Relaxed crystal structures

Ag4O2N2S (Pna21), relaxed in r2SCANh:
{"group": "Pna2_1", "cell": {"a": 10.37, "b": 5.806, "c": 9.004}, "sites": [["Ag", "4a", 0.0555, 0.2033, 0], ["Ag", "4a", 0.1011, 0.5931, 0.2127], ["Ag", "4a", 0.1396, 0.926, 0.736], ["Ag", "4a", 0.193, 0.5179, 0.5606], ["O", "4a", 0.0821, 0.2603, 0.448], ["O", "4a", 0.2408, 0.4937, 0.8997], ["N", "4a", 0.0365, 0.9125, 0.2982], ["N", "4a", 0.1817, 0.2453, 0.1922], ["S", "4a", 0.1419, 0.0965, 0.3386]]}

Ag32N15S8O16F (P1), relaxed in r2SCANh:
{"group": "P1", "cell": {"a": 10.243, "b": 11.57, "c": 9.325, "alpha": 91.48, "beta": 91.35, "gamma": 90.04}, "sites": [["Ag", "1a", 0.0555, 0.1017, 0], ["Ag", "1a", 0.0782, 0.6437, 0.98], ["Ag", "1a", 0.9261, 0.396, 0.5029], ["Ag", "1a", 0.9419, 0.905, 0.4933], ["Ag", "1a", 0.5627, 0.1419, 0.0067], ["Ag", "1a", 0.5604, 0.6568, -0.0233], ["Ag", "1a", 0.4457, 0.3386, 0.5113], ["Ag", "1a", 0.4556, 0.849, 0.4741], ["Ag", "1a", 0.0888, 0.2873, 0.2117], ["Ag", "1a", 0.0984, 0.8127, 0.1696], ["Ag", "1a", 0.9121, 0.2123, 0.7254], ["Ag", "1a", 0.9171, 0.7076, 0.7062], ["Ag", "1a", 0.6039, 0.4494, 0.1978], ["Ag", "1a", 0.6043, 0.9542, 0.2123], ["Ag", "1a", 0.424, 0.0422, 0.7099], ["Ag", "1a", 0.418, 0.5309, 0.7135], ["Ag", "1a", 0.1479, 0.454, 0.7567], ["Ag", "1a", 0.1533, 0.9718, 0.7175], ["Ag", "1a", 0.8636, 0.0426, 0.2352], ["Ag", "1a", 0.8665, 0.5367, 0.2108], ["Ag", "1a", 0.6471, 0.2896, 0.7456], ["Ag", "1a", 0.6501, 0.7855, 0.7148], ["Ag", "1a", 0.3613, 0.2126, 0.2306], ["Ag", "1a", 0.3476, 0.7429, 0.1682], ["Ag", "1a", 0.1972, 0.2464, 0.5802], ["Ag", "1a", 0.1931, 0.7912, 0.5011], ["Ag", "1a", 0.8054, 0.2534, 0.067], ["Ag", "1a", 0.8132, 0.7462, 0.0518], ["Ag", "1a", 0.6801, 0.4963, 0.5646], ["Ag", "1a", 0.691, 0.9934, 0.5575], ["Ag", "1a", 0.2979, -0.0077, 0.0566], ["Ag", "1a", 0.3154, 0.5428, -0.0012], ["O", "1a", 0.0845, 0.1412, 0.4357], ["O", "1a", 0.0934, 0.6461, 0.3837], ["O", "1a", 0.904, 0.3914, 0.9566], ["O", "1a", 0.9146, 0.8784, 0.9367], ["O", "1a", 0.5826, 0.1206, 0.4392], ["O", "1a", 0.5813, 0.6108, 0.4105], ["O", "1a", 0.4103, 0.3653, 0.966], ["O", "1a", 0.3885, 0.861, 0.9219], ["O", "1a", 0.2492, 0.2207, 0.8886], ["O", "1a", 0.2335, 0.7261, 0.7967], ["O", "1a", 0.7632, 0.2529, 0.4035], ["O", "1a", 0.7621, 0.7447, 0.3846], ["O", "1a", 0.7442, 0.0158, 0.8709], ["O", "1a", 0.7421, 0.5308, 0.8724], ["O", "1a", 0.2116, 0.4896, 0.4959], ["O", "1a", 0.2636, 1.0056, 0.3997], ["N", "1a", 0.0284, 0.4457, 0.3117], ["N", "1a", 0.0366, 0.9574, 0.3045], ["N", "1a", 0.9754, 0.0474, 0.7931], ["N", "1a", 0.9755, 0.5479, 0.7983], ["N", "1a", 0.5369, 0.2983, 0.3055], ["N", "1a", 0.5385, 0.7914, 0.2776], ["N", "1a", 0.4811, 0.1995, 0.8095], ["N", "1a", 0.4747, 0.7035, 0.7673], ["N", "1a", 0.1822, 0.1167, 0.1898], ["F", "1a", 0.2462, 0.5234, 0.2563], ["N", "1a", 0.8202, 0.3817, 0.6983], ["N", "1a", 0.828, 0.8798, 0.6809], ["N", "1a", 0.6838, 0.1311, 0.1952], ["N", "1a", 0.6835, 0.6275, 0.1678], ["N", "1a", 0.3272, 0.3595, 0.7085], ["N", "1a", 0.3368, 0.8787, 0.6593], ["S", "1a", 0.1435, 0.0521, 0.3361], ["S", "1a", 0.1341, 0.5254, 0.3742], ["S", "1a", 0.8603, 0.4663, 0.835], ["S", "1a", 0.8638, 0.9583, 0.824], ["S", "1a", 0.6429, 0.2043, 0.3394], ["S", "1a", 0.6432, 0.6971, 0.3151], ["S", "1a", 0.366, 0.2845, 0.8479], ["S", "1a", 0.3569, 0.79, 0.7888]]}

Ag32OsO2(N2SO2)7N2 (P1), relaxed in r2SCANh:
{"group": "P1", "cell": {"a": 10.365, "b": 11.667, "c": 9.06, "alpha": 90.19, "beta": 90.09, "gamma": 89.75}, "sites": [["Ag", "1a", 0.0555, 0.1017, 0], ["Ag", "1a", 0.0549, 0.6163, -0.0125], ["Ag", "1a", 0.9385, 0.3956, 0.5009], ["Ag", "1a", 0.9424, 0.9083, 0.4975], ["Ag", "1a", 0.5558, 0.157, 0.0014], ["Ag", "1a", 0.5527, 0.6564, -0.0052], ["Ag", "1a", 0.4434, 0.359, 0.503], ["Ag", "1a", 0.4473, 0.8605, 0.4968], ["Ag", "1a", 0.0919, 0.2957, 0.1999], ["Ag", "1a", 0.101, 0.8129, 0.1954], ["Ag", "1a", 0.8943, 0.2089, 0.7207], ["Ag", "1a", 0.8976, 0.7082, 0.6985], ["Ag", "1a", 0.5916, 0.4629, 0.214], ["Ag", "1a", 0.6011, 0.963, 0.2134], ["Ag", "1a", 0.4012, 0.0561, 0.7142], ["Ag", "1a", 0.3958, 0.5529, 0.7138], ["Ag", "1a", 0.136, 0.4676, 0.7346], ["Ag", "1a", 0.141, 0.9744, 0.7338], ["Ag", "1a", 0.8595, 0.0474, 0.2367], ["Ag", "1a", 0.8524, 0.5369, 0.2262], ["Ag", "1a", 0.6361, 0.2956, 0.7379], ["Ag", "1a", 0.6398, 0.7929, 0.7309], ["Ag", "1a", 0.3585, 0.2207, 0.2355], ["Ag", "1a", 0.3603, 0.7291, 0.2267], ["Ag", "1a", 0.1953, 0.2625, 0.5647], ["Ag", "1a", 0.1926, 0.7774, 0.558], ["Ag", "1a", 0.807, 0.2495, 0.0618], ["Ag", "1a", 0.8052, 0.7448, 0.0541], ["Ag", "1a", 0.6919, 0.4995, 0.561], ["Ag", "1a", 0.6917, 1.0005, 0.5609], ["Ag", "1a", 0.3103, 0.0129, 0.0615], ["Ag", "1a", 0.3061, 0.5245, 0.0504], ["O", "1a", 0.0838, 0.1409, 0.4433], ["O", "1a", 0.0626, 0.6583, 0.469], ["O", "1a", 0.9155, 0.3793, 0.9485], ["O", "1a", 0.9178, 0.872, 0.9413], ["O", "1a", 0.5823, 0.1294, 0.4475], ["O", "1a", 0.5868, 0.6309, 0.4457], ["O", "1a", 0.4135, 0.3864, 0.9525], ["O", "1a", 0.4195, 0.886, 0.9443], ["O", "1a", 0.2384, 0.2528, 0.9013], ["O", "1a", 0.2394, 0.7589, 0.888], ["O", "1a", 0.7573, 0.263, 0.3982], ["O", "1a", 0.7632, 0.7611, 0.3878], ["O", "1a", 0.7402, 0.0061, 0.9006], ["O", "1a", 0.7381, 0.5116, 0.8982], ["O", "1a", 0.2839, 0.497, 0.4048], ["O", "1a", 0.2584, 1.0042, 0.4], ["N", "1a", 0.0185, 0.4465, 0.2952], ["N", "1a", 0.0352, 0.9661, 0.2982], ["N", "1a", 0.9615, 0.0487, 0.7989], ["N", "1a", 0.9597, 0.5497, 0.7941], ["N", "1a", 0.5335, 0.302, 0.2992], ["N", "1a", 0.5379, 0.8031, 0.2957], ["N", "1a", 0.4623, 0.2143, 0.8021], ["N", "1a", 0.4627, 0.7138, 0.7916], ["N", "1a", 0.1839, 0.1261, 0.1894], ["N", "1a", 0.1838, 0.6425, 0.1728], ["N", "1a", 0.8146, 0.3828, 0.6945], ["N", "1a", 0.8168, 0.885, 0.6883], ["N", "1a", 0.6805, 0.1367, 0.1927], ["N", "1a", 0.6773, 0.6343, 0.1871], ["N", "1a", 0.3163, 0.3787, 0.6967], ["N", "1a", 0.3231, 0.8849, 0.6881], ["S", "1a", 0.1422, 0.0561, 0.337], ["Os", "1a", 0.1367, 0.5564, 0.3416], ["S", "1a", 0.8553, 0.4592, 0.838], ["S", "1a", 0.8568, 0.9557, 0.8362], ["S", "1a", 0.64, 0.2111, 0.3383], ["S", "1a", 0.6434, 0.7104, 0.3333], ["S", "1a", 0.3554, 0.3052, 0.8422], ["S", "1a", 0.3592, 0.8077, 0.8318]]}

Ag31SbO16N16S8 (P1), relaxed in r2SCANh:
{"group": "P1", "cell": {"a": 10.206, "b": 11.642, "c": 9.144, "alpha": 89.34, "beta": 88.68, "gamma": 90.55}, "sites": [["Ag", "1a", 0.0555, 0.1017, 0], ["Sb", "1a", 0.0551, 0.585, 0.9857], ["Ag", "1a", 0.9268, 0.4061, 0.4757], ["Ag", "1a", 0.9281, 0.9166, 0.4921], ["Ag", "1a", 0.5583, 0.1578, -0.007], ["Ag", "1a", 0.5618, 0.6659, 0.0014], ["Ag", "1a", 0.4433, 0.3485, 0.4947], ["Ag", "1a", 0.4342, 0.8494, 0.5131], ["Ag", "1a", 0.0983, 0.3054, 0.205], ["Ag", "1a", 0.1136, 0.8046, 0.2132], ["Ag", "1a", 0.9239, 0.2264, 0.7301], ["Ag", "1a", 0.9124, 0.7341, 0.7107], ["Ag", "1a", 0.5735, 0.4827, 0.2457], ["Ag", "1a", 0.5736, 0.9823, 0.2356], ["Ag", "1a", 0.3964, 0.0362, 0.7355], ["Ag", "1a", 0.4104, 0.5401, 0.7095], ["Ag", "1a", 0.1381, 0.4652, 0.693], ["Ag", "1a", 0.1252, 0.9586, 0.746], ["Ag", "1a", 0.8531, 0.0401, 0.2174], ["Ag", "1a", 0.8497, 0.5514, 0.2244], ["Ag", "1a", 0.6419, 0.2884, 0.7193], ["Ag", "1a", 0.6312, 0.7943, 0.7309], ["Ag", "1a", 0.3613, 0.2202, 0.2299], ["Ag", "1a", 0.3725, 0.7176, 0.256], ["Ag", "1a", 0.19, 0.2534, 0.5588], ["Ag", "1a", 0.1695, 0.775, 0.545], ["Ag", "1a", 0.8357, 0.2484, 0.0305], ["Ag", "1a", 0.8901, 0.7563, 0.0413], ["Ag", "1a", 0.6573, 0.4996, 0.5404], ["Ag", "1a", 0.6558, 0.9944, 0.5381], ["Ag", "1a", 0.3186, 0.0191, 0.0538], ["Ag", "1a", 0.326, 0.5041, 0.0752], ["O", "1a", 0.0722, 0.1379, 0.4385], ["O", "1a", 0.0649, 0.6392, 0.4305], ["O", "1a", 0.862, 0.4351, 0.9482], ["O", "1a", 0.8088, 0.9265, 0.9625], ["O", "1a", 0.6649, 0.1793, 0.4558], ["O", "1a", 0.6811, 0.6888, 0.468], ["O", "1a", 0.4155, 0.3777, 0.9343], ["O", "1a", 0.3455, 0.8405, 0.974], ["O", "1a", 0.2324, 0.2466, 0.8905], ["O", "1a", 0.2106, 0.7027, 0.8459], ["O", "1a", 0.7794, 0.3107, 0.2891], ["O", "1a", 0.7813, 0.8162, 0.2854], ["O", "1a", 0.7139, 0.0661, 0.8008], ["O", "1a", 0.7222, 0.5543, 0.7986], ["O", "1a", 0.2385, 0.4975, 0.4214], ["O", "1a", 0.2571, 1.0106, 0.3952], ["N", "1a", 0.0323, 0.4682, 0.2772], ["N", "1a", 0.0342, 0.9628, 0.2933], ["N", "1a", 0.9585, 0.0549, 0.8044], ["N", "1a", 0.9673, 0.5609, 0.7596], ["N", "1a", 0.5336, 0.308, 0.2916], ["N", "1a", 0.5367, 0.815, 0.3149], ["N", "1a", 0.4612, 0.2019, 0.7936], ["N", "1a", 0.4553, 0.7032, 0.8032], ["N", "1a", 0.1793, 0.1323, 0.1865], ["N", "1a", 0.2038, 0.6255, 0.2019], ["N", "1a", 0.8238, 0.3835, 0.6826], ["N", "1a", 0.8118, 0.8936, 0.6892], ["N", "1a", 0.6733, 0.1398, 0.1837], ["N", "1a", 0.6644, 0.6425, 0.2], ["N", "1a", 0.32, 0.3674, 0.6831], ["N", "1a", 0.3051, 0.8682, 0.7032], ["S", "1a", 0.1374, 0.0572, 0.3323], ["S", "1a", 0.138, 0.5557, 0.3359], ["S", "1a", 0.842, 0.4839, 0.7967], ["S", "1a", 0.8238, 0.9853, 0.8179], ["S", "1a", 0.6631, 0.2346, 0.3086], ["S", "1a", 0.6672, 0.7399, 0.3192], ["S", "1a", 0.3548, 0.2954, 0.8301], ["S", "1a", 0.3311, 0.777, 0.8354]]}

Ag4O2N2S (Pc), no spin, relaxed in r2SCANh:
{"group": "Pc", "cell": {"a": 5.844, "b": 10.206, "c": 10.732, "beta": 122.44}, "sites": [["Ag", "2a", 0, 0.0648, 0], ["Ag", "2a", 0.1045, 0.3966, 0.6601], ["Ag", "2a", 0.2453, 0.3267, 0.1752], ["Ag", "2a", 0.5184, 0.4106, 0.479], ["Ag", "2a", 0.5739, 0.1499, 0.6495], ["Ag", "2a", 0.635, 0.3138, 0.9313], ["Ag", "2a", 0.7581, 0.1894, 0.4377], ["Ag", "2a", 0.7678, 0.1143, 0.1747], ["O", "2a", 0.0717, 0.4169, 0.4041], ["O", "2a", 0.13, 0.1742, 0.8783], ["O", "2a", 0.3528, 0.0084, 0.3383], ["O", "2a", 0.6491, 0.4701, 0.7391], ["N", "2a", 0.333, 0.2154, 0.7305], ["N", "2a", 0.648, 0.2846, 0.2376], ["N", "2a", 0.8833, 0.4218, 0.1302], ["N", "2a", 0.9004, 0.0663, 0.6281], ["S", "2a", 0.1914, 0.1105, 0.7733], ["S", "2a", 0.8161, 0.4139, 0.2562]]}

Ag32AsO16N15S8 (P1), relaxed in r2SCANh:
{"group": "P1", "cell": {"a": 10.442, "b": 11.748, "c": 9.085, "alpha": 89.37, "beta": 90.14, "gamma": 88.87}, "sites": [["Ag", "1a", 0.0555, 0.1017, 0], ["Ag", "1a", 0.0337, 0.6014, 0.9631], ["Ag", "1a", 0.9358, 0.3881, 0.5032], ["Ag", "1a", 0.9432, 0.9136, 0.5041], ["Ag", "1a", 0.5538, 0.142, -0.0029], ["Ag", "1a", 0.5622, 0.6536, -0.0048], ["Ag", "1a", 0.4439, 0.3542, 0.4999], ["Ag", "1a", 0.453, 0.8539, 0.4977], ["Ag", "1a", 0.1021, 0.306, 0.1986], ["Ag", "1a", 0.1112, 0.8299, 0.2145], ["Ag", "1a", 0.8949, 0.1974, 0.7213], ["Ag", "1a", 0.8891, 0.7013, 0.6926], ["Ag", "1a", 0.6016, 0.4602, 0.2154], ["Ag", "1a", 0.6154, 0.9603, 0.2181], ["Ag", "1a", 0.3973, 0.0432, 0.7093], ["Ag", "1a", 0.4035, 0.5443, 0.7183], ["Ag", "1a", 0.1358, 0.4602, 0.7306], ["Ag", "1a", 0.1412, 0.9624, 0.7324], ["Ag", "1a", 0.8622, 0.0543, 0.2393], ["Ag", "1a", 0.8631, 0.5365, 0.2361], ["Ag", "1a", 0.6346, 0.2758, 0.731], ["Ag", "1a", 0.6398, 0.7931, 0.7357], ["Ag", "1a", 0.3604, 0.2195, 0.2281], ["Ag", "1a", 0.3788, 0.742, 0.221], ["Ag", "1a", 0.1995, 0.2654, 0.5644], ["Ag", "1a", 0.194, 0.7722, 0.5349], ["Ag", "1a", 0.7963, 0.2477, 0.0536], ["Ag", "1a", 0.8099, 0.7403, 0.0582], ["Ag", "1a", 0.6834, 0.4815, 0.5519], ["Ag", "1a", 0.6905, 1.0001, 0.5664], ["Ag", "1a", 0.3044, 0.0086, 0.0601], ["Ag", "1a", 0.342, 0.5087, 0.0494], ["O", "1a", 0.0828, 0.1559, 0.4397], ["O", "1a", 0.0764, 0.6268, 0.4657], ["O", "1a", 0.9053, 0.3749, 0.944], ["O", "1a", 0.924, 0.8614, 0.9414], ["O", "1a", 0.5808, 0.1261, 0.4423], ["O", "1a", 0.5882, 0.6247, 0.4441], ["O", "1a", 0.4313, 0.3658, 0.9463], ["O", "1a", 0.4012, 0.871, 0.9445], ["O", "1a", 0.2446, 0.2484, 0.9017], ["O", "1a", 0.237, 0.7386, 0.8655], ["O", "1a", 0.7548, 0.2567, 0.3937], ["O", "1a", 0.7745, 0.7429, 0.4002], ["O", "1a", 0.7472, -0.0021, 0.9084], ["O", "1a", 0.7273, 0.5035, 0.8778], ["O", "1a", 0.2525, 0.4925, 0.4219], ["O", "1a", 0.2569, 0.0167, 0.4105], ["N", "1a", 0.0336, 0.4531, 0.3148], ["N", "1a", 0.0359, 0.9779, 0.3111], ["N", "1a", 0.9655, 0.0393, 0.8024], ["N", "1a", 0.947, 0.5344, 0.7695], ["N", "1a", 0.5328, 0.3009, 0.2947], ["N", "1a", 0.5566, 0.8039, 0.3035], ["N", "1a", 0.4611, 0.197, 0.7935], ["N", "1a", 0.4672, 0.707, 0.7902], ["N", "1a", 0.1836, 0.1296, 0.1884], ["As", "1a", 0.1861, 0.6406, 0.1536], ["N", "1a", 0.8074, 0.3654, 0.6893], ["N", "1a", 0.8179, 0.882, 0.6917], ["N", "1a", 0.679, 0.1349, 0.189], ["N", "1a", 0.6859, 0.6308, 0.1905], ["N", "1a", 0.3229, 0.3735, 0.6975], ["N", "1a", 0.3219, 0.8747, 0.6806], ["S", "1a", 0.1424, 0.0675, 0.3418], ["S", "1a", 0.1339, 0.5425, 0.3612], ["S", "1a", 0.8449, 0.4482, 0.8244], ["S", "1a", 0.8617, 0.9479, 0.8402], ["S", "1a", 0.6381, 0.208, 0.334], ["S", "1a", 0.6536, 0.7037, 0.3388], ["S", "1a", 0.3621, 0.2935, 0.8379], ["S", "1a", 0.3554, 0.7949, 0.8239]]}

Ag32O16N15S8Cl (P1), relaxed in r2SCANh:
{"group": "P1", "cell": {"a": 10.366, "b": 11.502, "c": 9.285, "alpha": 89.83, "beta": 89.95, "gamma": 89.8}, "sites": [["Ag", "1a", 0.0555, 0.1017, 0], ["Ag", "1a", 0.0435, 0.6384, 0.9501], ["Ag", "1a", 0.927, 0.4123, 0.4858], ["Ag", "1a", 0.9432, 0.9375, 0.5159], ["Ag", "1a", 0.5537, 0.1621, 0.0022], ["Ag", "1a", 0.543, 0.6486, -0.0216], ["Ag", "1a", 0.4344, 0.3492, 0.4982], ["Ag", "1a", 0.4512, 0.86, 0.4779], ["Ag", "1a", 0.0775, 0.2837, 0.2238], ["Ag", "1a", -0.0505, 0.7871, 0.2773], ["Ag", "1a", 0.9086, 0.2192, 0.707], ["Ag", "1a", 0.9035, 0.7229, 0.6931], ["Ag", "1a", 0.5932, 0.456, 0.1931], ["Ag", "1a", 0.6124, 0.9635, 0.2021], ["Ag", "1a", 0.4116, 0.0505, 0.7167], ["Ag", "1a", 0.4168, 0.5392, 0.7063], ["Ag", "1a", 0.1418, 0.4731, 0.7196], ["Ag", "1a", 0.1474, 0.9743, 0.7249], ["Ag", "1a", 0.8646, 0.0675, 0.2412], ["Ag", "1a", 0.857, 0.5402, 0.2042], ["Ag", "1a", 0.6354, 0.2953, 0.7338], ["Ag", "1a", 0.6426, 0.7995, 0.7238], ["Ag", "1a", 0.3527, 0.221, 0.2225], ["Ag", "1a", 0.3558, 0.7568, 0.1845], ["Ag", "1a", 0.1584, 0.2811, 0.5401], ["Ag", "1a", 0.1893, 0.78, 0.5157], ["Ag", "1a", 0.8002, 0.266, 0.0576], ["Ag", "1a", 0.7835, 0.7507, 0.0295], ["Ag", "1a", 0.6716, 0.4941, 0.5482], ["Ag", "1a", 0.6817, 1.0073, 0.5593], ["Ag", "1a", 0.3146, 0.0258, 0.026], ["Ag", "1a", 0.2707, 0.4981, 0.0908], ["O", "1a", 0.1855, 0.1014, 0.4609], ["O", "1a", 0.1032, 0.6413, 0.381], ["O", "1a", 0.9045, 0.3909, 0.9301], ["O", "1a", 0.8931, 0.8925, 0.9452], ["O", "1a", 0.5686, 0.1202, 0.4254], ["O", "1a", 0.5683, 0.6164, 0.4104], ["O", "1a", 0.3838, 0.3808, 0.953], ["O", "1a", 0.3777, 0.857, 0.9283], ["O", "1a", 0.2294, 0.2355, 0.8711], ["O", "1a", 0.2365, 0.7176, 0.8015], ["O", "1a", 0.7434, 0.2603, 0.4037], ["O", "1a", 0.7553, 0.7403, 0.3826], ["O", "1a", 0.7372, 0.0402, 0.871], ["O", "1a", 0.7363, 0.53, 0.8629], ["O", "1a", 0.2325, 0.4685, 0.4199], ["O", "1a", 0.266, -0.0521, 0.3133], ["N", "1a", 0.021, 0.4522, 0.2869], ["N", "1a", 0.0267, 0.9807, 0.3203], ["N", "1a", 0.9701, 0.0565, 0.7946], ["N", "1a", 0.962, 0.554, 0.7664], ["N", "1a", 0.5248, 0.3033, 0.2947], ["N", "1a", 0.5407, 0.8025, 0.2785], ["N", "1a", 0.4638, 0.2132, 0.8058], ["N", "1a", 0.4736, 0.7084, 0.7676], ["N", "1a", 0.1791, 0.1238, 0.1876], ["Cl", "1a", 0.1351, 0.7837, 0.0968], ["N", "1a", 0.8111, 0.3869, 0.6785], ["N", "1a", 0.8152, 0.8976, 0.6881], ["N", "1a", 0.6815, 0.1447, 0.1863], ["N", "1a", 0.6738, 0.6301, 0.1659], ["N", "1a", 0.3188, 0.3749, 0.691], ["N", "1a", 0.3286, 0.8832, 0.6653], ["S", "1a", 0.1626, 0.0361, 0.3242], ["S", "1a", 0.1483, 0.5287, 0.3133], ["S", "1a", 0.8521, 0.4685, 0.8135], ["S", "1a", 0.8525, 0.9747, 0.8291], ["S", "1a", 0.631, 0.2107, 0.3314], ["S", "1a", 0.6347, 0.7004, 0.3122], ["S", "1a", 0.3464, 0.2998, 0.8327], ["S", "1a", 0.3529, 0.7901, 0.7936]]}

Ag32O15N16TeS8 (P1), relaxed in r2SCANh:
{"group": "P1", "cell": {"a": 10.273, "b": 11.689, "c": 9.198, "alpha": 92.36, "beta": 88.26, "gamma": 91.24}, "sites": [["Ag", "1a", 0.0555, 0.1017, 0], ["Ag", "1a", 0.0465, 0.6085, -0.0258], ["Ag", "1a", 0.9223, 0.4118, 0.4702], ["Ag", "1a", 0.9241, 0.9146, 0.4846], ["Ag", "1a", 0.5652, 0.1578, -0.005], ["Ag", "1a", 0.5529, 0.6655, -0.0205], ["Ag", "1a", 0.4514, 0.3295, 0.525], ["Ag", "1a", 0.4325, 0.8522, 0.4935], ["Ag", "1a", 0.0925, 0.3071, 0.2019], ["Ag", "1a", 0.0832, 0.8169, 0.1877], ["Ag", "1a", 0.9265, 0.2216, 0.729], ["Ag", "1a", 0.9193, 0.7238, 0.7282], ["Ag", "1a", 0.5519, 0.4742, 0.2386], ["Ag", "1a", 0.5703, 0.978, 0.2355], ["Ag", "1a", 0.4021, 0.0461, 0.7155], ["Ag", "1a", 0.4026, 0.5426, 0.7226], ["Ag", "1a", 0.1376, 0.4578, 0.7361], ["Ag", "1a", 0.1339, 0.9637, 0.7339], ["Ag", "1a", 0.8467, 0.0426, 0.2128], ["Ag", "1a", 0.8254, 0.536, 0.1918], ["Ag", "1a", 0.6506, 0.2825, 0.7236], ["Ag", "1a", 0.6432, 0.7913, 0.708], ["Ag", "1a", 0.3607, 0.2176, 0.2411], ["Ag", "1a", 0.3433, 0.7311, 0.2187], ["Ag", "1a", 0.19, 0.2536, 0.5742], ["Ag", "1a", 0.1724, 0.7645, 0.5485], ["Ag", "1a", 0.8385, 0.2452, 0.0277], ["Ag", "1a", 0.8303, 0.7457, 0.0313], ["Ag", "1a", 0.6547, 0.4965, 0.5302], ["Ag", "1a", 0.6505, 0.9981, 0.5385], ["Ag", "1a", 0.3043, 0.0137, 0.0631], ["Ag", "1a", 0.2986, 0.5192, 0.0516], ["O", "1a", 0.0648, 0.1506, 0.4374], ["O", "1a", 0.0342, 0.6598, 0.4074], ["O", "1a", 0.8263, 0.4288, 0.9431], ["O", "1a", 0.8173, 0.9299, 0.9555], ["O", "1a", 0.6857, 0.1805, 0.4547], ["O", "1a", 0.6457, 0.6791, 0.4454], ["O", "1a", 0.4179, 0.3803, 0.9584], ["O", "1a", 0.4087, 0.8872, 0.9347], ["O", "1a", 0.2437, 0.2402, 0.9119], ["O", "1a", 0.2338, 0.7483, 0.8821], ["O", "1a", 0.7773, 0.3111, 0.2795], ["O", "1a", 0.765, 0.8054, 0.2841], ["O", "1a", 0.7215, 0.0555, 0.787], ["O", "1a", 0.7208, 0.5498, 0.7759], ["Te", "1a", 0.3018, 0.5178, 0.4176], ["O", "1a", 0.2402, 1.0146, 0.3984], ["N", "1a", 0.0102, 0.4712, 0.2661], ["N", "1a", 0.0204, 0.9719, 0.2898], ["N", "1a", 0.9647, 0.0547, 0.8], ["N", "1a", 0.9643, 0.5532, 0.7756], ["N", "1a", 0.535, 0.3, 0.3144], ["N", "1a", 0.5212, 0.8097, 0.2896], ["N", "1a", 0.47, 0.2064, 0.8036], ["N", "1a", 0.4624, 0.7139, 0.7831], ["N", "1a", 0.1768, 0.1329, 0.1904], ["N", "1a", 0.1555, 0.6425, 0.1635], ["N", "1a", 0.8328, 0.375, 0.6755], ["N", "1a", 0.8303, 0.8804, 0.6862], ["N", "1a", 0.6678, 0.1334, 0.186], ["N", "1a", 0.6479, 0.6346, 0.1746], ["N", "1a", 0.3202, 0.3633, 0.7104], ["N", "1a", 0.3133, 0.874, 0.6848], ["S", "1a", 0.1268, 0.0639, 0.3331], ["S", "1a", 0.0999, 0.5754, 0.3037], ["S", "1a", 0.8354, 0.4768, 0.7955], ["S", "1a", 0.8331, 0.9799, 0.8101], ["S", "1a", 0.6664, 0.2313, 0.3115], ["S", "1a", 0.6463, 0.7318, 0.3008], ["S", "1a", 0.3616, 0.2945, 0.8509], ["S", "1a", 0.3537, 0.802, 0.8249]]}
